Relaxed crystal structures

AgCdGaTe3 (C2221), relaxed in r2SCAN+rVV10:
{"group": "C222_1", "cell": {"a": 6.443, "b": 18.566, "c": 6.33}, "sites": [["Ag", "4b", 0, 0.9181, 0.25], ["Ga", "4b", 0, 0.579, 0.25], ["Cd", "4b", 0, 0.2565, 0.25], ["Te", "4a", 0.7357, 0, 0], ["Te", "8c", 0.2534, 0.8397, 0.9797]]}

AgMg2GaS4 (Pmn21), relaxed in r2SCAN+rVV10:
{"group": "Pmn2_1", "cell": {"a": 8.053, "b": 6.738, "c": 6.47}, "sites": [["Mg", "4b", 0.2516, 0.3259, 0], ["Ag", "2a", 0, 0.8357, 0.0016], ["Ga", "2a", 0, 0.1772, 0.4997], ["S", "2a", 0, 0.8551, 0.3949], ["S", "2a", 0, 0.189, 0.8514], ["S", "4b", 0.2316, 0.3312, 0.3776]]}
